Relaxed structures from a DFT study of Ti on Si's site at the C core of the basal 90° Shockley partial in SiC (P63mc)

They can include metastable forms and reference structures, such as a clean host or a free molecule. Learned potentials proposed many of the starting structures, and made any amorphous part.

The defect in the dipole's cell (C448Si447Ti), relaxed in r2SCAN:
896
Lattice="19.5527 -20.1928 -1.5565 17.7566 20.1928 1.5522 0 0 12.3107" pbc="T T T"
Si 8.966 -2.387 -0.182
C 8.889 -5.507 -0.066
C 17.579 -17.965 -0.014
Si 19.37 -17.342 -0.01
C 19.455 -15.449 -0.011
Si 15.939 -14.796 -0.011
Si 21.244 -14.824 -0.012
C 15.971 -12.905 -0.011
C 21.284 -12.921 -0.013
Si 14.206 -12.276 -0.011
Si 19.513 -12.288 -0.012
Si 24.853 -12.309 -0.02
C 14.205 -10.402 -0.012
C 19.522 -10.396 -0.011
C 24.866 -10.398 -0.014
Si 12.429 -9.791 -0.015
Si 17.744 -9.766 -0.011
Si 23.084 -9.755 -0.012
Si 28.433 -9.759 -0.015
C 12.412 -7.916 -0.021
C 17.722 -7.874 -0.01
C 23.077 -7.845 -0.009
C 28.442 -7.83 -0.009
Si 8.883 -7.356 -0.036
Si 14.175 -7.289 -0.008
Si 19.491 -7.241 -0.009
Si 24.859 -7.198 -0.008
Si 30.235 -7.205 -0.017
C 14.138 -5.417 0
C 19.438 -5.351 -0.007
C 24.83 -5.286 -0.003
C 30.26 -5.288 -0.021
Si 10.646 -4.899 -0.003
Si 5.407 -4.813 -0.024
Si 15.879 -4.749 -0.002
Si 21.203 -4.706 -0.008
Si 32.081 -4.689 -0.012
Si 26.619 -4.618 0.031
C 5.487 -2.927 -0.022
C 15.793 -2.856 0.015
C 21.088 -2.811 -0.01
C 32.163 -2.783 -0.017
Si 14.006 -2.258 0.017
Si 3.786 -2.238 0.008
Si 19.268 -2.198 -0.004
Si 24.642 -2.116 0.013
Si 30.375 -2.107 -0.029
C 13.781 -0.366 0.031
C 19.056 -0.313 -0.001
C 36.01 -0.303 -0.006
C 10.618 -3.088 0.094
C 26.564 -2.684 0.092
C 4.052 -0.346 0.07
Si 5.929 0.243 0.12
Si 11.992 0.256 0.082
Si 27.169 0.537 0.371
Si 9.399 0.208 1.207
C 8.058 -3.027 1.363
Si 25.078 0.534 1.404
C 8.97 2.1 1.414
C 20.231 -17.98 1.532
C 22.12 -15.466 1.529
C 16.807 -15.433 1.527
Si 23.92 -14.85 1.521
Si 18.585 -14.809 1.527
C 13.326 -12.883 1.528
C 18.624 -12.913 1.527
C 23.954 -12.939 1.521
Si 16.858 -12.283 1.527
Si 22.179 -12.295 1.525
C 11.55 -10.411 1.526
C 16.862 -10.4 1.527
C 22.192 -10.394 1.527
C 27.54 -10.407 1.523
Si 9.773 -9.809 1.523
Si 15.086 -9.78 1.528
Si 20.409 -9.762 1.528
Si 25.761 -9.754 1.525
C 9.766 -7.944 1.51
C 15.066 -7.898 1.528
C 20.393 -7.862 1.53
C 25.762 -7.831 1.53
Si 11.533 -7.332 1.528
Si 16.827 -7.258 1.53
Si 22.168 -7.226 1.53
Si 27.549 -7.187 1.535
C 6.255 -5.457 1.514
C 11.517 -5.475 1.536
C 16.777 -5.373 1.535
C 22.12 -5.331 1.532
C 27.557 -5.267 1.547
Si 8.028 -4.877 1.454
Si 13.246 -4.791 1.533
Si 18.531 -4.726 1.534
Si 23.893 -4.676 1.534
Si 29.385 -4.655 1.533
C 2.885 -2.871 1.539
C 18.421 -2.833 1.539
C 23.777 -2.781 1.536
C 29.455 -2.758 1.533
Si 6.362 -2.357 1.526
Si 16.622 -2.216 1.55
Si 21.94 -2.175 1.534
Si 33.116 -2.173 1.527
C 21.693 -0.293 1.531
C 33.36 -0.281 1.5
Si 19.893 0.328 1.541
Si 35.161 0.336 1.524
Si 29.926 0.395 1.524
C 19.725 2.221 1.543
Si 5.182 2.797 1.543
Si 10.755 2.768 1.521
Si 16.156 2.823 1.548
Si 21.469 2.865 1.54
Si 31.858 2.894 1.544
C 5.249 4.698 1.535
C 10.687 4.668 1.534
C 16.069 4.714 1.543
C 21.396 4.749 1.545
C 31.921 4.779 1.543
Si 7.057 5.309 1.508
Si 12.47 5.32 1.54
Si 17.839 5.356 1.543
Si 28.426 5.458 1.548
C 7.078 7.231 1.527
C 12.444 7.23 1.541
C 17.799 7.251 1.543
C 23.118 7.282 1.547
C 28.426 7.322 1.542
Si 10.655 7.856 1.538
Si 16.014 7.872 1.543
Si 21.342 7.887 1.544
Si 26.651 7.915 1.547
C 10.658 9.774 1.542
C 16.007 9.766 1.544
C 21.329 9.765 1.542
C 26.644 9.776 1.537
Si 14.229 10.403 1.544
Si 19.558 10.396 1.543
Si 24.867 10.382 1.539
C 24.865 12.249 1.533
C 14.251 12.31 1.547
C 19.571 12.287 1.544
Si 16.04 12.93 1.546
Si 21.346 12.898 1.541
C 16.095 14.824 1.548
C 21.388 14.78 1.541
Si 17.89 15.45 1.548
C 13.173 -2.898 1.551
Si 11.402 -2.303 1.552
Si 27.661 -2.093 1.608
C 11.152 -0.412 1.594
C 1.343 -0.317 1.55
C 16.393 -0.33 1.561
Si 3.15 0.303 1.566
Si 14.572 0.287 1.586
C 3.353 2.194 1.55
C 14.385 2.181 1.553
C 30.083 2.288 1.558
C 24.911 2.386 1.552
Si 26.662 2.991 1.602
C 26.665 4.846 1.574
Si 23.147 5.403 1.551
C 18.003 17.346 1.554
Si 16.255 17.995 1.551
C 28.156 -0.239 1.738
C 6.74 -0.522 1.757
C 8.271 -0.528 2.471
Si 8.805 -2.358 2.903
Si 8.884 -7.34 3.044
C 8.88 -5.479 3.017
Si 10.621 -4.831 3.05
Si 24.684 -2.119 3.045
C 24.41 -0.237 3.002
C 30.819 -0.249 3.015
Si 22.554 0.36 3.05
Si 7.941 2.722 2.972
C 7.954 4.644 3.027
C 17.574 -17.964 3.065
Si 19.366 -17.341 3.069
C 19.453 -15.448 3.067
Si 15.95 -14.783 3.067
Si 21.241 -14.822 3.066
C 15.978 -12.899 3.067
C 21.283 -12.92 3.064
Si 14.209 -12.279 3.068
Si 19.512 -12.288 3.066
Si 24.855 -12.311 3.058
C 14.208 -10.407 3.067
C 19.521 -10.397 3.067
C 24.867 -10.399 3.064
Si 12.434 -9.799 3.065
Si 17.743 -9.768 3.067
Si 23.085 -9.756 3.066
Si 28.433 -9.759 3.065
C 12.422 -7.932 3.061
C 17.722 -7.876 3.069
C 23.077 -7.845 3.068
C 28.442 -7.83 3.074
Si 14.176 -7.286 3.065
Si 19.491 -7.242 3.07
Si 24.859 -7.199 3.069
Si 30.235 -7.205 3.076
C 14.137 -5.409 3.067
C 19.438 -5.353 3.073
C 24.833 -5.289 3.07
C 30.262 -5.288 3.084
Si 5.406 -4.819 3.062
Si 15.878 -4.748 3.073
Si 21.202 -4.708 3.071
Si 32.087 -4.696 3.074
Si 26.622 -4.62 3.076
C 5.488 -2.941 3.071
C 10.574 -2.933 3.069
C 15.776 -2.853 3.082
C 21.084 -2.816 3.073
C 32.182 -2.802 3.078
C 26.572 -2.688 3.079
Si 3.779 -2.248 3.079
Si 13.986 -2.248 3.092
Si 19.269 -2.199 3.077
Si 30.412 -2.111 3.07
C 13.7 -0.364 3.142
C 3.97 -0.349 3.109
C 19.047 -0.315 3.074
C 35.999 -0.302 3.074
Si 5.763 0.241 3.145
Si 0.502 0.321 3.092
Si 17.248 0.313 3.088
Si 32.563 0.361 3.052
C 6.068 2.132 3.066
C 11.663 2.126 3.09
C 17.072 2.206 3.084
C 22.354 2.247 3.082
C 32.71 2.255 3.076
C 27.526 2.377 3.149
Si 2.487 2.831 3.092
Si 13.455 2.786 3.092
Si 18.826 2.844 3.08
Si 24.071 2.929 3.102
Si 34.485 2.871 3.076
Si 29.277 2.998 3.093
C 13.378 4.684 3.082
C 18.741 4.731 3.081
C 24.03 4.801 3.101
C 29.3 4.851 3.083
Si 9.758 5.284 3.067
Si 15.158 5.337 3.083
Si 20.501 5.374 3.083
Si 25.783 5.445 3.107
Si 31.07 5.435 3.082
C 9.758 7.212 3.076
C 15.122 7.24 3.082
C 20.463 7.263 3.082
C 25.77 7.311 3.09
Si 7.978 7.865 3.07
Si 13.334 7.863 3.082
Si 18.683 7.879 3.082
Si 23.994 7.903 3.085
Si 29.311 7.918 3.082
C 13.332 9.769 3.083
C 18.672 9.765 3.082
C 23.983 9.77 3.079
Si 11.553 10.421 3.082
Si 16.899 10.4 3.083
Si 22.211 10.39 3.08
C 11.568 12.344 3.085
C 16.918 12.298 3.084
C 22.216 12.27 3.079
Si 18.699 12.918 3.083
Si 23.99 12.868 3.072
Si 13.366 12.952 3.084
C 18.752 14.808 3.085
C 13.411 14.852 3.085
Si 20.537 15.427 3.083
Si 15.221 15.467 3.086
C 15.327 17.366 3.088
Si 18.909 17.979 3.093
Si 11.82 0.226 3.19
Si 27.875 0.564 3.444
Si 8.336 0.214 4.292
C 8.05 -3.008 4.488
Si 29.97 0.54 4.473
C 8.795 2.083 4.502
C 20.23 -17.978 4.606
Si 22.037 -17.359 4.61
C 22.119 -15.464 4.603
C 16.805 -15.435 4.606
Si 18.584 -14.81 4.607
Si 23.919 -14.849 4.597
C 13.323 -12.891 4.607
C 18.624 -12.914 4.606
C 23.954 -12.938 4.597
Si 16.858 -12.282 4.607
Si 22.179 -12.295 4.602
C 11.55 -10.413 4.603
C 16.861 -10.399 4.607
C 22.192 -10.394 4.605
C 27.539 -10.409 4.6
Si 9.774 -9.809 4.598
Si 15.086 -9.777 4.605
Si 20.41 -9.761 4.606
Si 25.761 -9.753 4.603
C 9.767 -7.946 4.582
C 15.065 -7.893 4.605
C 20.395 -7.861 4.608
C 25.761 -7.829 4.608
Si 11.531 -7.325 4.588
Si 16.826 -7.257 4.607
Si 22.171 -7.223 4.608
Si 27.544 -7.178 4.613
C 6.255 -5.463 4.594
C 11.51 -5.461 4.58
C 16.775 -5.372 4.611
C 22.128 -5.325 4.609
C 27.535 -5.243 4.626
Si 8.019 -4.868 4.552
Si 13.25 -4.799 4.604
Si 18.529 -4.727 4.611
Si 23.905 -4.669 4.607
Si 29.339 -4.604 4.609
C 2.883 -2.866 4.617
C 13.184 -2.918 4.615
C 18.415 -2.834 4.615
C 23.812 -2.766 4.6
C 29.337 -2.63 4.605
Si 11.417 -2.36 4.622
Si 6.37 -2.299 4.605
Si 16.616 -2.217 4.62
Si 21.953 -2.172 4.604
Si 33.127 -2.174 4.609
C 1.357 -0.317 4.64
C 16.406 -0.331 4.626
C 21.694 -0.293 4.581
C 33.36 -0.282 4.607
Si 14.596 0.288 4.643
Si 19.892 0.328 4.603
Si 35.158 0.337 4.617
Si 25.118 0.387 4.6
C 3.367 2.189 4.633
C 14.399 2.182 4.625
C 19.721 2.221 4.618
C 24.958 2.285 4.633
C 30.141 2.39 4.621
Si 10.683 2.688 4.6
Si 5.201 2.783 4.627
Si 16.162 2.826 4.623
Si 21.463 2.865 4.618
Si 31.892 2.936 4.618
C 10.654 4.623 4.611
C 5.256 4.688 4.615
C 16.072 4.715 4.621
C 21.393 4.751 4.621
C 26.662 4.833 4.649
C 31.941 4.808 4.619
Si 7.063 5.296 4.588
Si 12.452 5.298 4.617
Si 17.841 5.357 4.62
Si 23.141 5.416 4.627
Si 28.426 5.447 4.631
C 7.08 7.223 4.605
C 12.436 7.218 4.619
C 17.8 7.252 4.621
C 23.115 7.29 4.624
C 28.426 7.315 4.623
Si 10.653 7.857 4.615
Si 16.014 7.871 4.62
Si 21.339 7.89 4.622
Si 26.651 7.913 4.626
C 10.658 9.775 4.619
C 16.007 9.766 4.621
C 21.327 9.767 4.619
C 26.644 9.773 4.615
Si 14.23 10.406 4.621
Si 19.557 10.396 4.621
Si 24.869 10.384 4.616
C 14.251 12.312 4.623
C 19.57 12.286 4.621
C 24.868 12.255 4.61
Si 16.04 12.931 4.623
Si 21.345 12.897 4.619
C 16.094 14.825 4.625
C 21.386 14.778 4.62
Si 17.89 15.451 4.625
C 18 17.349 4.63
Si 16.251 17.995 4.628
Si 27.38 -2.064 4.674
C 6.59 -0.403 4.686
Si 3.176 0.299 4.665
Si 26.668 2.973 4.676
C 11.024 -0.53 4.835
C 26.894 -0.233 4.799
C 9.481 -0.555 5.508
Si 8.969 -2.388 5.96
C 17.579 -17.965 6.141
Si 19.37 -17.342 6.146
C 19.455 -15.449 6.145
Si 15.939 -14.796 6.144
Si 21.244 -14.824 6.144
C 15.971 -12.906 6.144
C 21.284 -12.921 6.142
Si 14.206 -12.277 6.144
Si 19.513 -12.288 6.144
Si 24.853 -12.309 6.136
C 14.206 -10.404 6.143
C 19.522 -10.396 6.144
C 24.866 -10.398 6.142
Si 12.43 -9.793 6.141
Si 17.744 -9.767 6.145
Si 23.085 -9.756 6.144
Si 28.433 -9.76 6.14
C 12.414 -7.92 6.135
C 17.723 -7.874 6.145
C 23.077 -7.845 6.147
C 28.442 -7.83 6.147
Si 8.883 -7.354 6.118
Si 14.173 -7.285 6.143
Si 19.492 -7.242 6.147
Si 24.859 -7.198 6.148
Si 30.235 -7.205 6.139
C 8.889 -5.505 6.088
C 14.133 -5.408 6.146
C 19.439 -5.352 6.148
C 30.26 -5.288 6.135
Si 10.645 -4.888 6.13
Si 5.404 -4.813 6.13
Si 15.877 -4.75 6.15
Si 21.204 -4.706 6.147
Si 32.081 -4.689 6.144
C 10.649 -3.058 6.123
C 5.476 -2.927 6.127
C 21.09 -2.811 6.145
C 32.163 -2.783 6.139
Si 30.375 -2.107 6.127
C 24.233 -0.261 6.104
C 36.01 -0.304 6.149
C 30.642 -0.216 6.079
Si 22.49 0.351 6.13
Si 32.496 0.371 6.124
C 11.689 2.125 6.142
Si 7.952 2.724 6.09
C 7.958 4.646 6.126
Si 9.759 5.286 6.145
Si 7.978 7.864 6.147
C 24.83 -5.286 6.153
Si 26.619 -4.618 6.187
C 15.777 -2.858 6.157
C 26.564 -2.684 6.247
Si 13.992 -2.255 6.159
Si 3.78 -2.238 6.161
Si 19.271 -2.198 6.15
Si 24.643 -2.116 6.168
C 13.783 -0.366 6.184
C 4.05 -0.345 6.224
C 19.056 -0.312 6.154
Si 11.99 0.234 6.224
Si 0.497 0.323 6.166
Si 17.241 0.312 6.168
C 6.098 2.141 6.182
C 17.069 2.205 6.164
C 22.345 2.246 6.153
C 32.698 2.256 6.155
C 27.514 2.354 6.227
Si 13.466 2.796 6.155
Si 18.826 2.841 6.16
Si 24.065 2.934 6.155
Si 29.268 2.946 6.176
Si 34.481 2.867 6.158
C 13.382 4.69 6.157
C 18.741 4.729 6.16
C 24.028 4.802 6.159
C 29.293 4.819 6.169
Si 15.161 5.34 6.158
Si 20.501 5.373 6.161
Si 25.782 5.442 6.181
Si 31.063 5.424 6.16
C 9.759 7.213 6.152
C 15.124 7.241 6.158
C 20.463 7.262 6.16
C 25.769 7.309 6.167
Si 13.335 7.861 6.156
Si 18.683 7.878 6.16
Si 23.994 7.903 6.163
Si 29.31 7.918 6.16
C 13.334 9.766 6.158
C 18.672 9.765 6.16
C 23.983 9.769 6.156
Si 11.556 10.416 6.159
Si 16.898 10.4 6.16
Si 22.211 10.39 6.158
C 11.574 12.333 6.163
C 16.917 12.298 6.162
C 22.216 12.269 6.157
Si 13.369 12.949 6.164
Si 18.698 12.918 6.161
Si 23.991 12.865 6.151
C 13.417 14.848 6.167
C 18.751 14.809 6.163
Si 20.536 15.43 6.161
Si 15.224 15.466 6.165
C 15.333 17.364 6.168
Si 18.908 17.98 6.172
Si 5.927 0.244 6.275
Si 27.169 0.537 6.527
Si 9.401 0.205 7.351
C 8.041 -3.03 7.493
Si 8.022 -4.878 7.605
Si 11.391 -2.311 7.649
Si 25.078 0.534 7.56
C 8.968 2.097 7.567
C 20.231 -17.98 7.688
C 22.12 -15.466 7.684
C 16.807 -15.433 7.682
Si 23.92 -14.851 7.677
Si 18.585 -14.809 7.682
C 13.326 -12.883 7.683
C 18.624 -12.913 7.682
C 23.954 -12.939 7.677
Si 16.857 -12.282 7.682
Si 22.179 -12.295 7.681
C 11.55 -10.411 7.681
C 16.861 -10.4 7.682
C 22.192 -10.394 7.683
C 27.54 -10.408 7.678
Si 9.773 -9.809 7.678
Si 15.086 -9.779 7.681
Si 20.409 -9.762 7.684
Si 25.761 -9.754 7.681
C 9.765 -7.945 7.664
C 15.066 -7.897 7.679
C 20.393 -7.862 7.686
C 25.763 -7.831 7.685
Si 11.531 -7.33 7.677
Si 16.826 -7.258 7.684
Si 22.168 -7.226 7.686
Si 27.549 -7.187 7.69
C 6.251 -5.459 7.667
C 11.511 -5.471 7.676
C 16.776 -5.373 7.687
C 22.12 -5.331 7.688
C 27.557 -5.267 7.702
Si 13.243 -4.792 7.684
Si 18.53 -4.727 7.687
Si 23.893 -4.676 7.69
Si 29.385 -4.655 7.688
C 2.885 -2.871 7.694
C 13.167 -2.899 7.695
C 18.419 -2.833 7.688
C 23.777 -2.781 7.692
C 29.455 -2.759 7.689
Si 6.354 -2.357 7.669
Si 16.619 -2.216 7.694
Si 21.94 -2.175 7.689
Si 33.116 -2.173 7.682
C 11.152 -0.418 7.742
C 1.342 -0.317 7.705
C 16.391 -0.331 7.715
C 21.692 -0.293 7.687
C 33.36 -0.281 7.656
Si 3.148 0.303 7.721
Si 14.567 0.283 7.741
Si 19.893 0.328 7.697
Si 35.161 0.336 7.679
Si 29.926 0.395 7.68
C 3.353 2.194 7.706
C 14.382 2.177 7.707
C 19.725 2.221 7.698
C 30.083 2.288 7.714
C 24.911 2.386 7.707
Si 5.181 2.797 7.699
Si 10.753 2.763 7.669
Si 16.154 2.821 7.702
Si 21.469 2.865 7.696
Si 31.858 2.893 7.699
C 5.249 4.698 7.691
C 10.687 4.664 7.686
C 16.068 4.713 7.699
C 21.396 4.749 7.701
C 26.665 4.846 7.729
C 31.921 4.779 7.698
Si 7.057 5.309 7.664
Si 12.47 5.318 7.696
Si 17.838 5.355 7.698
Si 23.147 5.403 7.706
Si 28.426 5.457 7.704
C 7.078 7.231 7.682
C 12.444 7.229 7.696
C 17.798 7.251 7.698
C 23.118 7.282 7.702
C 28.426 7.321 7.698
Si 10.655 7.856 7.694
Si 16.013 7.871 7.698
Si 21.342 7.887 7.699
Si 26.651 7.915 7.703
C 10.658 9.774 7.697
C 16.007 9.765 7.699
C 21.328 9.765 7.697
C 26.644 9.775 7.692
Si 14.229 10.403 7.699
Si 19.557 10.396 7.698
Si 24.867 10.382 7.694
C 24.866 12.25 7.689
C 14.251 12.309 7.702
C 19.571 12.286 7.699
Si 16.04 12.93 7.701
Si 21.346 12.898 7.696
C 16.095 14.824 7.704
C 21.386 14.78 7.696
Si 17.89 15.45 7.703
C 18.002 17.346 7.709
Si 16.254 17.995 7.707
Si 27.661 -2.093 7.763
Si 26.662 2.991 7.758
C 6.735 -0.522 7.908
C 28.156 -0.239 7.893
C 8.267 -0.529 8.617
Si 8.782 -2.363 9.03
C 10.511 -2.976 9.091
Si 7.943 2.72 9.127
C 17.574 -17.964 9.221
Si 19.366 -17.341 9.224
C 19.453 -15.448 9.222
Si 15.95 -14.782 9.222
Si 21.241 -14.822 9.221
C 15.977 -12.898 9.222
C 21.283 -12.92 9.22
Si 14.209 -12.278 9.223
Si 19.512 -12.288 9.222
Si 24.855 -12.311 9.214
C 14.207 -10.405 9.222
C 19.521 -10.396 9.223
C 24.868 -10.399 9.219
Si 12.432 -9.795 9.22
Si 17.743 -9.768 9.223
Si 23.085 -9.756 9.221
Si 28.433 -9.759 9.22
C 12.419 -7.925 9.214
C 17.721 -7.875 9.224
C 23.077 -7.845 9.224
C 28.442 -7.83 9.23
Si 8.88 -7.345 9.197
Si 14.177 -7.289 9.216
Si 19.49 -7.242 9.224
Si 24.859 -7.199 9.224
Si 30.235 -7.205 9.231
C 8.871 -5.487 9.169
C 14.139 -5.417 9.214
C 19.436 -5.353 9.227
C 24.833 -5.289 9.225
C 30.262 -5.288 9.24
Si 5.407 -4.819 9.217
Si 10.607 -4.837 9.183
Si 15.878 -4.748 9.225
Si 21.201 -4.708 9.226
Si 32.087 -4.696 9.23
Si 26.622 -4.62 9.231
C 5.492 -2.941 9.224
C 15.785 -2.854 9.225
C 21.082 -2.816 9.227
C 32.182 -2.802 9.234
C 26.572 -2.688 9.234
Si 13.992 -2.256 9.238
Si 3.781 -2.248 9.234
Si 19.265 -2.2 9.23
Si 24.683 -2.119 9.2
Si 30.412 -2.111 9.225
C 19.045 -0.315 9.229
C 36 -0.302 9.23
C 24.41 -0.237 9.157
C 30.819 -0.249 9.17
Si 0.502 0.321 9.248
Si 17.246 0.311 9.243
Si 22.554 0.36 9.205
Si 32.563 0.361 9.207
C 6.068 2.131 9.222
C 11.666 2.131 9.237
C 17.07 2.204 9.239
C 22.354 2.247 9.237
C 32.71 2.255 9.232
Si 2.487 2.831 9.247
Si 13.455 2.787 9.245
Si 18.825 2.843 9.235
Si 34.485 2.871 9.232
Si 29.277 2.998 9.248
C 7.955 4.643 9.182
C 13.379 4.685 9.237
C 18.741 4.73 9.236
C 29.3 4.851 9.238
Si 9.76 5.281 9.222
Si 15.158 5.337 9.238
Si 20.5 5.374 9.238
Si 31.07 5.436 9.237
C 9.758 7.21 9.231
C 15.123 7.24 9.238
C 20.463 7.262 9.238
C 25.77 7.311 9.246
Si 7.978 7.864 9.225
Si 13.334 7.862 9.237
Si 18.683 7.878 9.237
Si 23.994 7.903 9.24
Si 29.311 7.918 9.237
C 13.332 9.769 9.238
C 18.672 9.765 9.237
C 23.983 9.769 9.234
Si 11.553 10.42 9.237
Si 16.898 10.4 9.238
Si 22.21 10.389 9.235
C 11.568 12.344 9.24
C 16.918 12.298 9.239
C 22.215 12.269 9.234
Si 18.699 12.918 9.239
Si 23.988 12.866 9.227
Si 13.366 12.952 9.239
C 18.752 14.808 9.241
C 13.411 14.852 9.24
Si 20.537 15.427 9.238
Si 15.221 15.467 9.242
C 15.327 17.366 9.243
Si 18.908 17.979 9.249
C 13.691 -0.371 9.302
C 3.968 -0.35 9.263
Si 5.76 0.24 9.298
Si 11.809 0.232 9.339
C 27.526 2.377 9.304
Si 24.07 2.929 9.257
C 24.03 4.801 9.256
Si 25.782 5.444 9.262
Si 27.875 0.564 9.599
Si 8.328 0.214 10.443
C 8.058 -3.008 10.643
Si 29.97 0.54 10.628
C 9.767 -7.943 10.737
Si 11.529 -7.316 10.743
C 6.256 -5.463 10.75
C 11.509 -5.438 10.734
Si 8.021 -4.871 10.706
C 21.693 -0.293 10.736
C 8.797 2.08 10.658
Si 7.064 5.295 10.743
C 20.23 -17.978 10.762
Si 22.037 -17.359 10.765
C 22.119 -15.464 10.758
C 16.805 -15.435 10.761
Si 18.584 -14.81 10.762
Si 23.919 -14.849 10.752
C 13.323 -12.89 10.762
C 18.624 -12.914 10.761
C 23.954 -12.938 10.752
Si 16.857 -12.282 10.762
Si 22.179 -12.295 10.758
C 11.55 -10.411 10.758
C 16.861 -10.399 10.762
C 22.192 -10.394 10.76
C 27.539 -10.409 10.755
Si 9.774 -9.808 10.753
Si 15.086 -9.776 10.76
Si 20.41 -9.761 10.761
Si 25.761 -9.753 10.759
C 15.064 -7.893 10.76
C 20.394 -7.86 10.763
C 25.761 -7.829 10.764
Si 16.825 -7.257 10.763
Si 22.171 -7.223 10.763
Si 27.544 -7.178 10.769
C 16.773 -5.371 10.766
C 22.127 -5.325 10.764
C 27.535 -5.243 10.781
Si 13.272 -4.813 10.762
Si 18.528 -4.727 10.766
Si 23.904 -4.669 10.763
Si 29.339 -4.604 10.765
C 13.295 -2.967 10.781
C 2.888 -2.866 10.774
C 18.414 -2.834 10.77
C 23.81 -2.766 10.755
C 29.337 -2.63 10.761
Ti 11.404 -2.356 10.763
Si 6.373 -2.301 10.76
Si 16.614 -2.219 10.775
Si 21.951 -2.173 10.759
Si 33.127 -2.174 10.764
Si 27.38 -2.064 10.829
C 6.587 -0.405 10.839
C 1.358 -0.317 10.796
C 16.403 -0.332 10.781
C 33.36 -0.282 10.762
Si 3.177 0.298 10.821
Si 14.593 0.287 10.799
Si 19.891 0.328 10.758
Si 35.158 0.337 10.772
Si 25.118 0.387 10.756
C 3.367 2.189 10.789
C 14.397 2.182 10.781
C 19.72 2.22 10.773
C 24.958 2.285 10.788
C 30.141 2.39 10.777
Si 10.687 2.683 10.758
Si 5.202 2.782 10.782
Si 16.161 2.825 10.778
Si 21.462 2.865 10.773
Si 31.892 2.936 10.773
Si 26.668 2.973 10.831
C 10.656 4.621 10.767
C 5.256 4.688 10.771
C 16.073 4.715 10.776
C 21.393 4.751 10.776
C 26.662 4.833 10.805
C 31.941 4.808 10.774
Si 12.453 5.299 10.773
Si 17.841 5.357 10.776
Si 23.14 5.416 10.783
Si 28.426 5.447 10.787
C 7.081 7.223 10.76
C 12.436 7.218 10.774
C 17.8 7.252 10.776
C 23.114 7.29 10.779
C 28.426 7.315 10.778
Si 10.653 7.857 10.77
Si 16.015 7.872 10.775
Si 21.339 7.89 10.777
Si 26.651 7.914 10.782
C 10.658 9.774 10.774
C 16.007 9.767 10.776
C 21.327 9.767 10.775
C 26.644 9.774 10.771
Si 14.23 10.406 10.776
Si 19.557 10.396 10.776
Si 24.867 10.383 10.771
C 14.251 12.313 10.778
C 19.57 12.286 10.777
C 24.865 12.252 10.765
Si 16.04 12.931 10.778
Si 21.345 12.897 10.774
C 16.094 14.825 10.78
C 21.386 14.778 10.775
Si 17.89 15.451 10.781
C 18.001 17.349 10.787
Si 16.251 17.995 10.784
C 10.985 -0.409 10.999
C 26.894 -0.233 10.955
C 9.471 -0.551 11.667
C 30.642 -0.216 12.235
Si 7.953 2.724 12.245
C 24.233 -0.261 12.26
Si 0.498 0.323 12.322
Si 17.241 0.311 12.323
Si 22.489 0.35 12.285
Si 32.496 0.371 12.28
C 6.099 2.14 12.338
C 11.698 2.147 12.312
C 17.068 2.204 12.319
C 22.345 2.246 12.308
C 32.698 2.256 12.31
Si 13.471 2.805 12.314
Si 18.825 2.841 12.315
Si 24.065 2.934 12.31
Si 29.268 2.946 12.331
Si 34.481 2.868 12.313
C 7.958 4.646 12.281
C 13.386 4.696 12.312
C 18.741 4.729 12.315
C 24.028 4.803 12.314
C 29.293 4.819 12.324
Si 9.76 5.285 12.3
Si 15.163 5.343 12.313
Si 20.501 5.373 12.316
Si 25.782 5.442 12.336
Si 31.063 5.425 12.315
C 9.759 7.213 12.308
C 15.125 7.243 12.314
C 20.463 7.262 12.316
C 25.769 7.309 12.322
Si 7.978 7.864 12.302
Si 13.335 7.862 12.312
Si 18.683 7.878 12.315
Si 23.993 7.902 12.318
Si 29.311 7.919 12.315
C 13.334 9.767 12.313
C 18.672 9.765 12.315
C 23.983 9.769 12.312
Si 11.556 10.416 12.314
Si 16.898 10.4 12.316
Si 22.211 10.389 12.313
C 11.574 12.333 12.318
C 16.918 12.298 12.317
C 22.216 12.269 12.312
Si 13.369 12.949 12.319
Si 18.699 12.919 12.316
Si 23.99 12.864 12.306
C 13.417 14.848 12.322
C 18.752 14.809 12.318
Si 20.538 15.429 12.317
Si 15.224 15.466 12.321
C 15.334 17.364 12.324
Si 18.91 17.98 12.329
C 27.514 2.354 12.383
